Relaxed surfaces of Cu2Mg5Cd3I18 (P321)

Miller indices refer to the conventional cell with roughly a = 12.5 Å, c = 6.8 Å. A slab's termination, or an adsorbate's site, needn't be the most stable one. Unless it was free, the lattice is the bulk crystal's, which may come from another functional.

A (03-32) slab (15 Cd, 10 Cu, 90 I and 25 Mg atoms), relaxed in r2SCAN+rVV10 with the first 28 atoms held:
140
Lattice="12.5373 0 0 0 29.7255 0 0 0 25.1844" pbc="T T F"
I 10.497 7.248 12.133
I 10.439 17.154 12.15
I 2.01 7.209 12.169
I 6.317 7.196 12.196
I 2.05 17.093 12.207
I 6.311 17.122 12.213
I 2.055 27.021 12.222
I 6.299 26.964 12.227
I 10.44 27.075 12.172
Cu 0 9.241 12.592
Cd 4.169 9.241 12.592
Mg 8.378 9.241 12.592
Mg 0 19.132 12.573
Cd 4.184 19.156 12.586
Mg 8.348 19.162 12.581
Cu 6.269 24.104 12.592
Mg 8.348 29.046 12.604
Mg 0 29.076 12.611
Cd 4.184 29.052 12.598
I 10.439 1.329 13.035
I 2.05 1.39 12.978
I 6.311 1.36 12.972
I 2.01 11.274 13.015
I 6.317 11.287 12.988
I 10.44 21.133 13.013
I 2.055 21.187 12.963
I 6.299 21.244 12.957
I 10.497 11.235 13.051
I 6.3 22.499 7.034
I 10.256 2.475 7.064
I 10.434 22.477 7.149
I 2.179 2.462 7.193
I 6.27 2.559 7.238
I 6.309 12.581 7.219
I 10.448 12.59 7.193
I 2.065 22.452 7.223
I 2.059 12.556 7.258
I 6.313 6.532 7.486
I 1.997 26.431 7.495
I 6.335 26.408 7.507
I 2.062 6.677 7.605
I 2.018 16.517 7.555
I 6.332 16.532 7.617
I 10.448 26.386 7.612
I 10.317 6.579 7.699
I 10.457 16.484 7.66
Mg 8.384 24.505 7.75
Cd 4.156 24.597 7.736
Mg 8.348 4.638 7.825
Mg 12.515 24.499 7.805
Cd 4.113 4.786 7.872
Cd 4.165 14.637 7.867
Mg 8.389 14.571 7.863
Mg 12.524 14.552 7.859
Cu 12.454 3.236 8.045
Cu 12.5 5.717 8.574
Cu 6.268 20.77 8.863
I 4.192 9.896 9.646
I 4.1 19.732 9.613
I 0.051 9.815 9.708
I 8.296 9.826 9.699
I 0.056 19.698 9.671
I 8.388 19.67 9.658
I 0.036 29.625 9.723
I 4.196 29.599 9.684
I 8.29 29.552 9.741
Mg 2.141 1.933 10.049
Mg 6.267 1.938 10.041
Cd 10.407 1.925 10.032
Mg 6.274 11.849 10.1
Mg 2.057 21.73 10.068
Cd 10.481 21.687 10.062
Mg 2.05 11.792 10.179
Cd 10.497 11.752 10.176
I 0.039 4.02 10.526
I 0.029 23.819 10.542
I 8.413 23.917 10.535
I 4.183 3.906 10.619
I 8.33 3.952 10.562
I 0.042 13.94 10.592
I 4.181 13.861 10.631
I 8.333 13.906 10.58
I 4.097 23.886 10.573
Cu 6.266 22.514 10.719
Cu 6.266 25.694 14.465
I 0.042 4.543 14.593
I 4.181 4.621 14.553
I 8.333 4.576 14.605
I 8.33 14.53 14.623
I 4.183 14.577 14.565
I 4.097 24.323 14.612
I 8.413 24.291 14.65
I 0.029 24.389 14.642
I 0.039 14.462 14.658
Mg 2.05 6.691 15.005
Cd 10.497 6.731 15.008
Mg 6.274 6.634 15.085
Mg 2.141 16.55 15.135
Mg 6.267 16.545 15.143
Mg 2.057 26.478 15.116
Cd 10.481 26.521 15.122
Cd 10.407 16.558 15.153
I 8.29 18.656 15.444
I 4.192 8.587 15.538
I 0.051 8.667 15.477
I 8.296 8.657 15.486
I 0.036 18.583 15.461
I 4.196 18.609 15.5
I 0.056 28.51 15.514
I 8.388 28.538 15.526
I 4.1 28.476 15.571
Cu 6.268 27.438 16.321
Cu 12.5 12.765 16.61
Cu 12.454 15.246 17.14
Cd 4.165 3.846 17.317
Mg 8.389 3.912 17.321
Mg 12.524 3.931 17.325
Cd 4.113 13.696 17.313
Mg 8.348 13.844 17.359
Cd 4.156 23.611 17.449
Mg 8.384 23.703 17.434
Mg 12.515 23.709 17.379
I 10.457 1.999 17.524
I 10.317 11.903 17.485
I 2.018 1.965 17.63
I 6.332 1.95 17.567
I 2.062 11.806 17.579
I 10.448 21.822 17.573
I 6.313 11.95 17.699
I 1.997 21.777 17.689
I 6.335 21.8 17.677
I 2.059 5.927 17.927
I 6.27 15.924 17.946
I 6.309 5.901 17.966
I 10.448 5.893 17.991
I 2.179 16.02 17.992
I 10.434 25.731 18.036
I 2.065 25.756 17.962
I 10.256 16.008 18.12
I 6.3 25.709 18.151

A (10-11) slab (6 Cd, 4 Cu, 36 I and 10 Mg atoms), relaxed in r2SCAN+rVV10 with the first 19 atoms held:
56
Lattice="12.5373 0 0 6.2686 12.7934 0 0 0 28.1237" pbc="T T F"
I 10.487 1.174 12.933
I 2.098 1.103 12.977
I 6.226 1.173 12.962
Cd 2.085 4.093 13.1
Mg 6.269 4.099 13.127
Mg 10.458 4.1 13.096
I 14.578 7.085 13.235
I 6.22 7.01 13.269
I 10.527 7.04 13.263
Cu 12.537 8.947 14.062
I 14.578 10.809 14.889
I 6.22 10.883 14.855
I 10.527 10.853 14.861
Mg 4.189 1 15.028
Cd 8.353 1.007 15.023
Mg 12.537 1.001 14.997
I 8.367 3.997 15.147
I 4.218 3.926 15.191
I 12.495 3.928 15.162
I 12.457 10.873 7.367
I 8.333 10.901 7.452
I 16.797 11.069 7.474
I 10.38 7.26 8.914
I 14.723 7.211 8.961
I 6.224 7.277 9.026
Cd 14.639 10.122 9.042
Mg 10.412 10.09 9.122
Mg 6.275 10.103 9.188
Cu 12.532 6.33 9.849
I 12.494 4.073 10.963
I 4.208 4.278 11.017
I 8.37 4.209 11.056
Mg 4.193 7.186 11.175
Cd 8.343 7.172 11.191
I 12.514 10.296 11.228
I 8.379 10.127 11.285
I 16.733 10.062 11.299
Cu 12.536 7.852 11.889
I 12.516 7.766 16.621
I 8.347 7.732 16.7
I 4.219 7.804 16.693
Cd 8.417 10.701 16.91
Mg 16.664 10.693 16.907
I 2.098 0.911 17.042
I 10.483 0.844 17.083
I 6.229 1.011 17.126
Cu 12.54 11.487 18.129
Mg 10.454 7.77 18.751
Cd 14.606 7.757 18.834
Mg 6.282 7.764 18.866
I 6.231 10.587 19.002
I 10.408 10.579 19.146
I 14.717 10.647 19.106
I 12.467 6.754 20.401
I 4.222 6.823 20.497
I 8.387 6.966 20.507

A (01-11) slab (6 Cd, 4 Cu, 36 I and 10 Mg atoms), relaxed in r2SCAN+rVV10 with the first 22 atoms held:
56
Lattice="12.5373 0 0 -6.2686 12.7934 0 0 0 25.7038" pbc="T T F"
I 6.317 5.509 10.845
I -2.04 5.446 10.897
I 2.01 5.491 10.869
I -2.098 11.428 11.156
I 2.05 11.357 11.2
I 6.311 11.384 11.211
Mg 2.08 0.522 11.966
Mg 6.269 0.493 11.954
Cd 10.453 0.514 11.971
I 8.323 2.434 12.733
I 0.031 2.492 12.738
I 4.172 2.372 12.771
Cu 0 5.368 12.933
I 0.031 8.245 13.127
I 8.323 8.302 13.132
I 4.172 8.364 13.094
Cd -2.085 10.222 13.894
Mg 2.08 10.214 13.899
Mg 6.269 10.243 13.912
I 0.042 12.145 14.654
I 4.17 12.102 14.709
I -4.218 12.173 14.665
I 0.035 4.874 7.075
I 4.165 4.816 7.293
I 8.345 4.791 7.348
Mg 2.09 6.67 8.283
Mg 6.245 6.688 8.307
Cd -2.105 6.775 8.316
I 0.061 8.606 8.371
I 8.271 8.635 8.398
Cu 0.004 2.821 8.533
I 4.157 8.553 8.503
I 10.384 1.639 9.126
I 2.113 1.574 9.166
I 6.318 1.633 9.224
Cd 4.193 3.535 10.039
Mg 8.349 3.546 10.023
Cu 0 3.994 10.748
I -2.109 5.25 14.811
I 2.077 5.195 14.842
I 6.294 5.26 14.918
Mg 8.394 7.142 15.827
Cd 4.115 7.163 15.84
I 6.305 9.07 16.591
I -2.167 9.082 16.684
I 2.104 9.153 16.658
Cu -0.009 7.822 17.069
I 4.204 2.132 17.236
I 0.095 2.027 17.272
I 8.317 2.083 17.338
Cd 10.5 3.929 17.345
Mg 2.089 4.001 17.375
Mg 6.273 4.022 17.439
I 8.332 5.893 18.435
I 4.146 5.834 18.502
I 0.026 5.781 18.554

A (02-21) slab (9 Cd, 6 Cu, 54 I and 15 Mg atoms), relaxed in r2SCAN+rVV10 with the first 28 atoms held:
84
Lattice="12.5373 0 0 -6.2686 17.35 0 0 0 25.9759" pbc="T T F"
I -2.04 8.517 11.424
I 2.01 8.484 11.466
I 6.317 8.474 11.494
Cu 0 10.555 11.595
Cd 4.169 10.555 11.595
Mg 8.378 10.555 11.595
I 2.01 12.627 11.724
I 6.317 12.636 11.695
I -2.04 12.594 11.765
I -4.214 16.029 12.93
I 0.031 15.973 12.943
I 4.172 16.075 12.873
Cd 4.184 0.743 13.013
Mg 8.348 0.737 13.02
Mg 0 0.768 13.023
I 2.05 2.839 13.095
I 6.311 2.809 13.093
I 10.439 2.786 13.16
Cu 0 13.194 13.712
I 0.042 6.229 14.331
I 8.319 6.2 14.329
I 4.17 6.252 14.264
Cd -2.085 8.296 14.411
Mg 2.08 8.301 14.405
Mg 6.269 8.27 14.402
I 0.031 10.415 14.481
I 8.323 10.36 14.494
I 4.172 10.314 14.552
I 6.305 7.157 6.96
I 10.253 3.082 7.074
I 2.064 7.336 7.075
I 2.179 3.109 7.21
I -2.223 7.233 7.151
I 6.269 3.194 7.252
Mg 8.345 5.318 7.542
Cd 4.105 5.468 7.567
Cu -0.097 3.964 7.952
Cu -0.042 6.498 8.139
I -4.198 14.688 8.336
I 0.098 14.846 8.43
I 4.198 14.694 8.479
I 0.025 10.838 8.576
I 4.162 10.788 8.596
I 8.32 10.741 8.679
Cd -2.003 12.924 8.846
Mg 6.275 12.831 8.879
Mg 2.056 12.879 8.881
I 4.196 0.88 10.047
I 8.293 0.835 10.11
I 0.046 0.902 10.077
Mg 2.149 2.94 10.118
Mg 6.267 2.946 10.113
Cd 10.4 2.911 10.093
I 8.337 5.028 10.35
I 0.039 5.086 10.301
I 4.184 4.997 10.419
Cu -0.001 15.025 15.331
I -2.181 13.726 15.703
I 2.149 13.691 15.747
I 6.3 13.781 15.712
Mg -4.208 15.908 15.87
Cd 4.201 15.934 15.859
I 0.049 0.636 15.971
I 4.096 0.633 16.04
I 8.39 0.681 15.984
Cu -0.003 17.039 16.908
Cd 4.183 5.953 17.134
Mg 8.374 6.026 17.135
Mg -0.009 6.058 17.148
I 6.298 8.115 17.383
I 2.05 8.152 17.368
I -2.096 8.13 17.45
I 10.461 4.205 17.623
I 6.34 4.141 17.697
I 2.023 4.19 17.746
Mg 6.246 13.534 18.519
Cd -2.111 13.44 18.592
Mg 2.115 13.535 18.576
I -4.211 15.646 18.798
I 4.167 15.633 18.872
I 4.181 11.7 19.009
I 0.029 15.626 18.991
I 0.069 11.691 19.113
I 8.265 11.675 19.133

A (10-12) slab (12 Cd, 8 Cu, 72 I and 20 Mg atoms), relaxed in r2SCAN+rVV10 with the first 65 atoms held:
112
Lattice="12.5373 0 0 0 22.745 0 0 0 30.3551" pbc="T T F"
I 2.04 4.612 11.515
I 6.22 4.693 11.501
I 10.527 4.663 11.499
I 12.489 13.725 12.219
I 4.259 13.755 12.221
I 8.309 13.806 12.205
Cd 2.085 7.473 12.401
Mg 6.269 7.474 12.374
Mg 10.458 7.465 12.404
I 8.366 1.185 12.619
I 4.214 1.255 12.598
I 12.507 1.288 12.551
I 2.098 10.335 13.275
I 6.226 10.264 13.272
I 10.487 10.255 13.3
Cu 0 4.026 13.475
Mg 4.159 4.026 13.475
Cd 8.368 4.026 13.475
Cu 6.269 15.398 13.475
I 2.098 20.462 13.675
I 6.226 20.533 13.678
I 10.487 20.542 13.65
I 8.366 6.866 14.331
I 4.214 6.796 14.352
I 12.507 6.763 14.399
Cd 2.085 0.579 14.549
Mg 10.458 0.587 14.547
Mg 6.269 0.578 14.576
I 4.259 17.041 14.729
I 8.309 16.991 14.745
I 12.489 17.072 14.731
I 2.04 3.44 15.435
I 6.22 3.359 15.449
I 10.527 3.389 15.451
Mg 4.189 19.844 15.634
Mg 0 19.852 15.604
Cd 8.353 19.852 15.631
I 2.097 13.564 15.85
I 10.482 13.634 15.828
I 6.238 13.667 15.781
I 4.218 22.634 16.53
I 12.495 22.643 16.502
I 8.367 22.713 16.505
Cu 0 5.032 16.705
Cd 2.099 16.405 16.705
Cu 6.269 16.405 16.705
Mg 10.428 16.405 16.705
I 8.367 10.096 16.905
I 4.218 10.176 16.88
I 12.495 10.167 16.908
I 6.238 19.142 17.629
I 2.097 19.245 17.561
I 10.482 19.175 17.582
Mg 0 12.957 17.806
Mg 4.189 12.966 17.777
Cd 8.353 12.958 17.779
I 2.04 6.625 17.975
I 6.22 6.706 17.961
I 10.527 6.675 17.959
I 12.489 15.738 18.679
I 4.259 15.768 18.681
I 8.309 15.819 18.665
Mg 6.269 9.486 18.834
Cd 2.085 9.486 18.861
Mg 10.458 9.478 18.864
I 2.107 18.995 7.781
I 10.481 19.113 7.816
I 6.189 19.172 7.944
I 4.131 15.15 8.137
I 8.445 15.068 8.168
I 12.497 15.093 8.282
Cu 6.261 14.007 8.879
Mg 0.004 17.78 9.149
Cd 8.331 17.783 9.184
I 6.217 11.513 9.251
Mg 4.174 17.752 9.258
I 2.098 11.581 9.378
I 10.481 11.659 9.35
Cd 2.152 14.429 10.271
Mg 10.396 14.441 10.278
I 4.216 8.173 10.429
I 12.491 8.172 10.448
I 8.367 8.104 10.457
I 2.073 17.241 11.245
I 10.486 17.174 11.234
Mg 4.205 10.994 11.299
Cd 8.329 11.003 11.284
Mg 12.531 10.958 11.319
I 6.238 17.188 11.315
Cu 6.269 17.119 18.991
I 12.513 3.002 19.129
I 8.38 3.188 19.099
I 4.193 3.257 19.102
Cu 12.535 5.533 19.084
I 6.223 12.278 19.763
I 10.471 12.286 19.782
I 2.11 12.368 19.757
Mg 4.197 6.003 19.943
Cd 8.333 6.017 19.927
I 4.206 8.781 20.828
I 8.371 8.852 20.808
I 12.493 8.978 20.933
Mg 6.268 2.688 21.133
Mg 10.41 2.68 21.21
Cd 2.09 2.637 21.28
Cu 12.526 6.511 21.439
I 6.221 5.381 22.007
I 2.182 5.439 22.079
I 10.375 5.374 22.109
I 4.253 1.343 22.569
I 8.325 1.487 22.622
I 12.449 1.517 22.747

A (03-31) slab (12 Cd, 8 Cu, 72 I and 20 Mg atoms), relaxed in r2SCAN+rVV10 with the first 29 atoms held:
112
Lattice="12.5373 0 0 -6.2686 23.0205 0 0 0 27.7406" pbc="T T F"
Cu 0 2.983 12.275
I 0.031 0.393 13.541
I 4.172 0.306 13.63
I 8.323 0.341 13.565
I 2.01 8.027 13.616
I 6.317 8.031 13.586
I -4.218 15.711 13.573
I 0.042 15.682 13.576
I 4.17 15.672 13.646
I -2.04 8.002 13.663
Cu 0 5.966 13.87
Cd 4.169 5.966 13.87
Mg 8.378 5.966 13.87
Cd -2.085 13.636 13.878
Mg 2.08 13.632 13.885
Mg 6.269 13.663 13.882
Mg -4.189 21.322 13.855
Mg 0 21.291 13.858
Cd 4.184 21.318 13.863
I 2.01 3.906 14.124
I 10.497 3.931 14.078
I 4.172 11.627 14.111
I -2.098 19.282 14.094
I 6.317 3.902 14.154
I 0.031 11.54 14.199
I 8.323 11.592 14.176
I 2.05 19.242 14.168
I 6.311 19.272 14.164
Cu 0 8.95 15.466
I 8.336 3.571 6.801
I 0.114 3.651 6.836
I 0.037 18.844 6.756
I 4.22 3.589 6.922
I -4.201 19.075 6.881
I 4.042 18.988 6.966
I 4.006 14.889 7.623
I 6.295 22.769 7.55
Mg 6.287 1.85 7.683
Mg 2.107 1.895 7.726
Cd 10.515 1.967 7.722
I 8.458 14.925 7.735
Mg 2.079 17.152 7.673
Cd -2.16 17.302 7.668
I -2.103 22.769 7.682
I 0.015 14.994 7.762
I 2.058 22.747 7.773
Cu 6.224 18.48 8.088
Cu 6.2 15.941 8.29
I 0.059 9.362 9.833
Cu 6.262 21.677 9.815
I 8.285 9.506 9.921
I 4.149 9.501 10.058
I 6.303 17.412 10.44
I 2.071 2.149 10.512
I 6.307 2.085 10.491
I 2.056 17.347 10.487
Cd 4.118 0.016 10.641
Mg 8.401 0.019 10.64
I 10.434 2.115 10.572
Cd 4.122 15.231 10.619
Mg -4.119 15.267 10.633
Mg -0.001 15.256 10.621
I -2.075 17.325 10.555
Mg 2.1 7.702 10.799
Cd -2.114 7.783 10.755
Mg 6.243 7.777 10.772
I 4.184 5.664 10.87
I 8.324 5.659 10.945
I -2.073 13.212 10.935
I -4.154 20.872 10.939
I 4.104 20.908 10.885
I 0.014 5.567 11.004
I 2.014 13.174 11.006
I 6.31 13.263 10.956
I 0.034 20.972 10.957
I 0.03 6.579 16.733
Cu 0.006 11.068 16.723
I 8.337 6.271 16.836
I -2.164 14.133 16.848
I 6.321 14.124 16.784
I 2.119 14.171 16.787
I -4.224 21.708 16.815
I 0.019 21.677 16.821
Cd 10.256 4.035 16.926
Mg 6.166 4.152 16.948
Mg 2.054 4.378 16.899
I 4.201 6.361 16.883
I 4.165 21.702 16.903
Cd -2.099 19.526 16.98
Mg 2.102 19.59 16.965
Mg 6.254 19.624 16.971
Cd 4.208 12.11 17.092
Mg 8.339 12.08 17.104
I -2.189 9.938 17.387
I 2.18 9.937 17.447
I 6.317 9.97 17.389
I 4.027 2.53 17.708
I 8.141 2.378 17.832
I 4.188 17.871 17.758
Cu 0.001 13.372 17.892
I 0.063 17.835 17.852
I -4.253 17.876 17.881
I -0.014 2.862 18.053
I 8.333 12.471 20.02
I 4.189 12.468 20.117
Mg 6.264 10.35 20.19
Mg 2.136 10.362 20.25
I 0.038 12.484 20.249
Cd -2.089 10.282 20.277
I 4.201 8.644 21.036
I 0.09 8.649 21.115
I 8.288 8.671 21.19
